Relaxed structures from a DFT study of a free-standing (10-10) film of 12 cation layers cut from α (corundum, R-3c) Al2O3; indexed on a 4.8 × 4.8 × 13.0 Å cell, at +2% biaxial strain, bare

They can include metastable forms, forms that only their symmetry keeps from distorting, and reference structures, such as a clean host or a free molecule. Many lattices were held, and may come from another functional. Learned potentials proposed many of the starting structures, and made any amorphous part.

A bulk crystal (Al2O3), relaxed in r2SCAN+rVV10 with the lattice of the film's plane held:
{"group": "C2/c", "cell": {"a": 8.138, "b": 4.845, "c": 5.187, "beta": 121.81}, "sites": [["Al", "8f", 0.1, 0.2509, 0.0545], ["O", "4e", 0, 0.0559, 0.25], ["O", "8f", 0.1533, 0.4025, 0.7487]]}

A film (48 Al and 72 O atoms), relaxed in r2SCAN+rVV10:
120
Lattice="4.8446 0 0 0 13.2224 0 0 0 29.7" pbc="T T F"
O 3.87 3.327 6.983
O 1.404 5.668 7.02
O 0.971 9.941 6.978
O 3.438 12.283 7.021
O 0.69 1.01 7.291
O 4.151 7.619 7.287
Al 2.498 4.244 7.385
Al 2.343 10.857 7.383
Al 2.25 0.299 7.514
Al 2.592 6.907 7.51
Al 4.749 2.491 8.283
Al 0.092 9.102 8.276
O 3.322 5.519 8.505
Al 0.137 6.408 8.465
O 1.519 12.132 8.505
Al 4.703 13.02 8.466
O 3.315 1.168 8.588
O 1.572 3.341 8.611
O 1.525 7.779 8.582
O 3.27 9.951 8.605
O 0.707 1.151 9.798
O 4.134 7.76 9.793
Al 2.339 2.042 9.916
O 3.853 3.356 9.876
Al 2.502 8.653 9.909
O 0.989 9.968 9.87
Al 2.461 4.693 9.992
O 0.809 5.552 9.969
Al 2.378 11.306 9.992
O 4.031 12.163 9.968
O 1.672 3.375 11.158
Al 0 4.208 11.213
Al 0.026 6.93 11.246
O 3.169 9.986 11.151
Al 4.841 10.82 11.207
Al 4.815 0.321 11.25
O 3.401 5.568 11.274
O 1.44 12.182 11.274
O 3.129 1.162 11.368
O 1.712 7.771 11.359
O 0.759 5.582 12.486
O 4.081 12.197 12.484
O 0.923 1.174 12.616
Al 2.422 2.508 12.639
Al 2.433 6.446 12.598
O 3.916 7.783 12.609
Al 2.416 9.118 12.629
Al 2.407 13.061 12.603
O 4.103 3.369 12.71
O 0.737 9.979 12.699
O 3.151 1.187 13.867
O 1.687 7.795 13.853
Al 0.007 8.654 13.944
Al 4.832 2.042 13.956
O 1.479 3.384 13.973
Al 0.001 4.725 13.964
O 3.36 9.999 13.959
Al 4.839 11.341 13.958
O 3.166 5.581 14.076
O 1.673 12.196 14.071
O 4.1 3.395 15.217
O 0.74 10.009 15.198
Al 2.41 0.328 15.339
Al 2.421 4.245 15.331
O 0.941 5.589 15.318
Al 2.432 6.926 15.317
Al 2.416 10.871 15.307
O 3.9 12.206 15.315
O 0.732 1.183 15.426
O 4.105 7.792 15.414
O 3.161 5.61 16.587
O 1.483 7.804 16.635
O 1.681 12.224 16.571
O 3.355 1.194 16.678
Al 4.842 2.529 16.69
Al 4.841 6.471 16.651
Al 0.004 9.152 16.669
Al 4.843 13.079 16.658
O 1.669 3.394 16.81
O 3.172 10.004 16.774
O 0.723 1.204 17.925
O 4.124 7.818 17.909
Al 2.44 8.667 17.946
O 3.876 3.412 18.023
O 0.958 10.034 17.991
Al 2.41 2.04 18.05
Al 2.427 4.774 18.088
O 0.745 5.603 18.141
Al 2.41 11.386 18.071
O 4.095 12.209 18.138
O 1.637 3.427 19.328
Al 4.822 4.282 19.304
O 3.2 10.026 19.293
Al 0.017 10.895 19.328
Al 4.811 0.306 19.386
O 3.42 5.635 19.448
Al 0.054 6.95 19.386
O 1.683 7.834 19.385
O 1.452 12.231 19.405
O 3.165 1.199 19.499
Al 2.384 9.026 20.589
O 0.934 1.199 20.702
O 0.868 5.643 20.695
O 3.922 7.852 20.745
O 0.843 10.027 20.748
O 4.061 12.202 20.705
Al 2.319 2.556 20.831
O 3.976 3.46 20.791
Al 2.407 13.086 20.994
Al 2.542 6.431 21.089
Al 4.718 2.06 21.782
Al 4.807 4.714 21.921
O 1.708 7.932 21.927
Al 0.137 8.704 21.905
O 3.161 1.358 21.998
Al 0.186 11.334 21.998
O 1.061 3.302 22.27
O 1.567 12.264 22.287
O 3.441 5.623 22.365
O 4.173 9.983 22.722

A film (48 Al and 72 O atoms), relaxed in r2SCAN+rVV10:
120
Lattice="4.8446 0 0 0 13.2224 0 0 0 29.3" pbc="T T F"
O 3.87 3.333 6.992
O 1.403 5.674 7.031
O 0.969 9.944 6.992
O 3.436 12.285 7.03
O 0.688 1.013 7.299
O 4.151 7.625 7.299
Al 2.497 4.249 7.395
Al 2.342 10.86 7.395
Al 2.248 0.302 7.522
Al 2.592 6.913 7.522
Al 4.749 2.495 8.291
Al 0.09 9.106 8.292
O 3.322 5.524 8.515
Al 0.138 6.412 8.474
O 1.517 12.136 8.514
Al 4.701 13.024 8.474
O 3.314 1.172 8.595
O 1.57 3.345 8.618
O 1.525 7.783 8.595
O 3.269 9.957 8.618
O 0.705 1.157 9.805
O 4.133 7.768 9.805
Al 2.338 2.048 9.922
O 3.851 3.362 9.884
Al 2.5 8.659 9.923
O 0.988 9.973 9.884
Al 2.461 4.7 10.002
O 0.809 5.557 9.978
Al 2.378 11.311 10.002
O 4.03 12.169 9.978
O 1.67 3.381 11.164
Al 4.843 4.214 11.22
O 3.169 9.992 11.164
Al 4.841 10.825 11.22
Al 4.814 0.326 11.257
O 3.4 5.576 11.284
Al 0.025 6.937 11.257
O 1.439 12.187 11.283
O 3.127 1.166 11.374
O 1.712 7.778 11.374
O 0.758 5.59 12.495
O 4.081 12.201 12.494
O 0.921 1.179 12.622
Al 2.42 2.513 12.644
Al 2.432 6.454 12.611
O 3.917 7.79 12.622
Al 2.418 9.124 12.644
Al 2.406 13.065 12.611
O 4.1 3.375 12.714
O 0.738 9.986 12.714
O 3.148 1.192 13.871
O 1.69 7.804 13.871
Al 4.828 2.049 13.959
O 1.475 3.391 13.976
Al 4.842 4.733 13.971
Al 0.01 8.66 13.959
O 3.363 10.002 13.976
Al 4.84 11.345 13.971
O 3.165 5.589 14.083
O 1.673 12.201 14.083
O 4.094 3.401 15.217
O 0.743 10.012 15.217
Al 2.406 0.33 15.341
Al 2.417 4.257 15.329
O 0.94 5.599 15.324
Al 2.432 6.941 15.341
Al 2.42 10.868 15.329
O 3.898 12.21 15.324
O 0.726 1.187 15.429
O 4.112 7.798 15.429
O 3.16 5.615 16.585
O 1.678 12.227 16.585
O 3.343 1.2 16.678
Al 4.827 2.537 16.689
Al 4.84 6.477 16.656
O 1.494 7.811 16.678
Al 0.01 9.148 16.689
Al 4.842 13.088 16.656
O 1.657 3.4 16.805
O 3.18 10.012 16.805
O 0.703 1.213 17.926
O 4.134 7.824 17.926
Al 2.39 2.053 18.042
O 3.86 3.415 18.016
Al 2.447 8.664 18.042
O 0.976 10.026 18.016
Al 2.417 4.776 18.079
O 0.746 5.61 18.136
Al 2.419 11.387 18.079
O 4.091 12.221 18.136
O 1.607 3.433 19.322
Al 4.8 4.291 19.298
O 3.229 10.044 19.321
Al 0.037 10.902 19.298
Al 4.758 0.331 19.378
O 3.409 5.628 19.416
Al 0.077 6.943 19.378
O 1.427 12.24 19.416
O 3.126 1.223 19.494
O 1.71 7.834 19.494
O 0.89 1.207 20.705
O 0.845 5.645 20.681
O 3.945 7.818 20.705
O 3.99 12.256 20.682
Al 2.278 2.577 20.825
O 3.939 3.466 20.785
Al 2.556 9.188 20.824
O 0.896 10.076 20.785
Al 2.511 6.495 21.008
Al 2.324 13.106 21.008
Al 4.668 2.077 21.778
Al 0.166 8.688 21.779
Al 4.763 4.741 21.905
Al 0.072 11.351 21.905
O 3.109 1.365 22.001
O 1.726 7.976 22
O 1.012 3.316 22.27
O 3.39 5.658 22.308
O 3.823 9.927 22.27
O 1.445 12.268 22.308

A film (48 Al and 72 O atoms), relaxed in r2SCAN+rVV10:
120
Lattice="4.8446 0 0 0 13.2224 0 0 0 30.2" pbc="T T F"
O 3.091 12.221 7.013
O 3.826 3.356 7.376
O 0.855 9.939 7.448
O 1.361 5.676 7.468
O 4.106 7.62 7.737
Al 2.236 10.87 7.739
Al 2.286 0.277 7.834
O 0.714 1.049 7.813
Al 2.459 4.264 7.819
Al 2.549 6.918 7.954
Al 4.725 2.549 8.653
Al 0.016 9.116 8.74
O 3.29 5.52 8.947
Al 0.103 6.422 8.906
O 3.345 1.128 8.996
O 1.555 3.337 9.046
O 1.488 7.781 9.033
O 3.206 10 9.03
O 1.581 12.176 8.991
Al 0.039 13.177 9.152
O 4.102 7.78 10.237
O 3.849 3.345 10.294
Al 2.457 8.674 10.348
O 0.972 9.972 10.331
O 0.74 1.147 10.357
Al 2.37 2.03 10.357
Al 2.445 4.697 10.435
O 0.786 5.552 10.41
Al 2.406 11.308 10.411
O 4.067 12.176 10.446
O 1.678 3.377 11.601
O 3.173 9.993 11.598
Al 4.842 4.207 11.656
O 3.392 5.567 11.717
Al 0.013 6.94 11.687
Al 0.013 10.817 11.666
O 1.465 12.17 11.749
Al 4.829 0.315 11.797
O 3.145 1.164 11.834
O 1.7 7.775 11.809
O 0.755 5.585 12.932
Al 2.426 6.449 13.046
O 4.096 12.201 12.966
O 0.942 1.177 13.109
Al 2.428 2.51 13.094
O 3.912 7.785 13.059
Al 2.423 9.124 13.078
Al 2.419 13.052 13.073
O 4.109 3.371 13.16
O 0.741 9.978 13.165
O 3.165 1.19 14.333
O 1.69 7.794 14.306
Al 4.839 2.053 14.433
O 1.485 3.39 14.429
Al 0.005 4.733 14.414
Al 0.011 8.651 14.398
O 3.366 9.999 14.42
Al 0.006 11.334 14.432
O 3.168 5.584 14.527
O 1.683 12.196 14.542
O 4.108 3.398 15.676
O 0.748 10.009 15.662
Al 2.42 0.331 15.806
Al 2.426 4.249 15.789
O 0.946 5.591 15.774
Al 2.437 6.929 15.771
Al 2.425 10.87 15.773
O 3.91 12.206 15.785
O 0.742 1.188 15.897
O 4.11 7.792 15.871
O 3.166 5.611 17.043
O 1.69 12.227 17.04
O 3.364 1.197 17.145
Al 0.003 6.471 17.109
O 1.489 7.805 17.094
Al 0.012 9.152 17.131
Al 0.008 13.081 17.127
Al 0.005 2.533 17.157
O 3.18 10.004 17.238
O 1.677 3.398 17.272
O 0.731 1.207 18.395
O 4.13 7.818 18.369
Al 2.446 8.667 18.407
Al 2.419 2.043 18.517
O 3.884 3.415 18.487
Al 2.435 4.775 18.548
O 0.965 10.034 18.455
Al 2.417 11.388 18.538
O 0.752 5.605 18.602
O 4.102 12.212 18.607
O 1.645 3.428 19.793
Al 4.831 4.284 19.77
Al 0.06 6.951 19.846
O 1.69 7.835 19.847
O 3.208 10.027 19.758
Al 0.025 10.896 19.794
Al 4.819 0.308 19.856
O 3.427 5.636 19.909
O 1.459 12.232 19.874
O 3.174 1.203 19.967
Al 2.391 9.026 21.052
O 0.943 1.199 21.173
O 0.875 5.642 21.157
O 3.929 7.852 21.207
O 0.85 10.027 21.214
O 4.067 12.203 21.175
Al 2.33 2.555 21.295
O 3.985 3.46 21.257
Al 2.55 6.431 21.55
Al 2.413 13.085 21.469
Al 4.728 2.063 22.252
Al 4.815 4.716 22.386
O 1.715 7.93 22.389
Al 0.144 8.702 22.368
O 3.17 1.359 22.468
Al 0.192 11.332 22.466
O 1.069 3.305 22.74
O 3.449 5.626 22.827
O 1.572 12.262 22.76
O 4.179 9.979 23.187

A film (48 Al and 72 O atoms), relaxed in r2SCAN+rVV10:
120
Lattice="4.8446 0 0 0 13.2224 0 0 0 30.1" pbc="T T F"
O 1.654 5.631 7.016
O 3.2 12.243 7.018
O 3.934 3.352 7.334
O 0.919 9.964 7.335
Al 2.561 4.28 7.676
O 4.091 7.666 7.75
Al 2.292 10.891 7.677
Al 2.33 0.296 7.786
O 0.761 1.055 7.75
Al 2.522 6.907 7.784
Al 4.802 2.565 8.613
Al 0.05 9.175 8.613
O 3.381 1.137 8.945
O 3.252 5.56 8.92
O 1.471 7.748 8.944
O 1.6 12.171 8.921
O 1.619 3.386 8.967
O 3.234 9.997 8.967
Al 4.797 6.567 9.064
Al 0.055 13.178 9.064
O 3.874 3.351 10.245
O 0.979 9.962 10.245
O 0.767 1.158 10.278
Al 2.408 2.046 10.287
Al 2.431 4.699 10.348
O 4.085 7.769 10.277
Al 2.444 8.657 10.287
Al 2.422 11.31 10.349
O 0.765 5.565 10.377
O 4.087 12.176 10.378
O 1.681 3.381 11.537
O 3.172 9.992 11.537
Al 4.834 4.203 11.601
Al 0.019 10.814 11.601
Al 4.842 0.32 11.718
O 3.377 5.556 11.68
Al 0.01 6.931 11.718
O 1.475 12.167 11.681
O 3.159 1.165 11.769
O 1.693 7.776 11.768
O 0.748 5.589 12.899
O 4.104 12.2 12.899
O 0.95 1.176 13.041
Al 2.43 2.513 13.028
Al 2.423 6.442 13.006
O 3.902 7.787 13.041
Al 2.422 9.124 13.028
Al 2.429 13.053 13.006
O 4.112 3.367 13.108
O 0.74 9.979 13.108
O 3.17 1.185 14.266
O 1.682 7.796 14.265
Al 4.843 2.048 14.367
O 1.488 3.39 14.37
Al 0.002 4.726 14.371
Al 0.009 8.659 14.366
O 3.364 10.002 14.37
Al 0.005 11.337 14.371
O 3.166 5.583 14.483
O 1.686 12.195 14.483
O 4.108 3.399 15.616
O 0.743 10.01 15.616
Al 2.421 0.323 15.733
Al 2.427 4.256 15.727
O 0.941 5.592 15.729
Al 2.431 6.934 15.732
Al 2.424 10.868 15.727
O 3.91 12.203 15.729
O 0.747 1.186 15.833
O 4.104 7.797 15.833
O 3.161 5.615 16.991
O 1.69 12.226 16.991
O 3.372 1.195 17.058
Al 0.006 2.54 17.092
Al 4.843 6.469 17.071
O 1.479 7.807 17.058
Al 0 9.151 17.092
Al 0.008 13.08 17.071
O 1.681 3.394 17.199
O 3.17 10.005 17.199
O 0.736 1.206 18.33
O 4.115 7.817 18.33
Al 2.42 2.052 18.381
O 3.897 3.426 18.418
Al 2.432 8.663 18.38
O 0.954 10.037 18.418
Al 2.44 4.779 18.498
Al 2.411 11.39 18.498
O 0.748 5.601 18.561
O 4.103 12.212 18.561
O 1.664 3.417 19.721
O 3.187 10.028 19.721
Al 4.83 0.325 19.812
O 3.189 1.213 19.821
Al 4.843 4.283 19.75
Al 0.021 6.936 19.812
O 1.662 7.824 19.82
Al 0.008 10.894 19.75
O 3.4 5.631 19.853
O 1.451 12.242 19.853
Al 2.477 2.414 21.034
Al 2.373 9.025 21.033
O 0.81 5.596 21.131
O 4.041 12.207 21.132
O 0.958 1.233 21.154
O 4.022 3.422 21.178
O 3.893 7.845 21.154
O 0.829 10.033 21.178
Al 2.472 6.417 21.485
Al 2.38 13.028 21.485
O 3.183 1.315 22.348
Al 4.752 2.075 22.313
O 1.668 7.926 22.348
Al 0.1 8.686 22.314
Al 4.713 4.702 22.422
Al 0.139 11.313 22.422
O 3.34 5.629 22.764
O 1.512 12.24 22.763
O 0.776 3.351 23.081
O 4.077 9.962 23.084
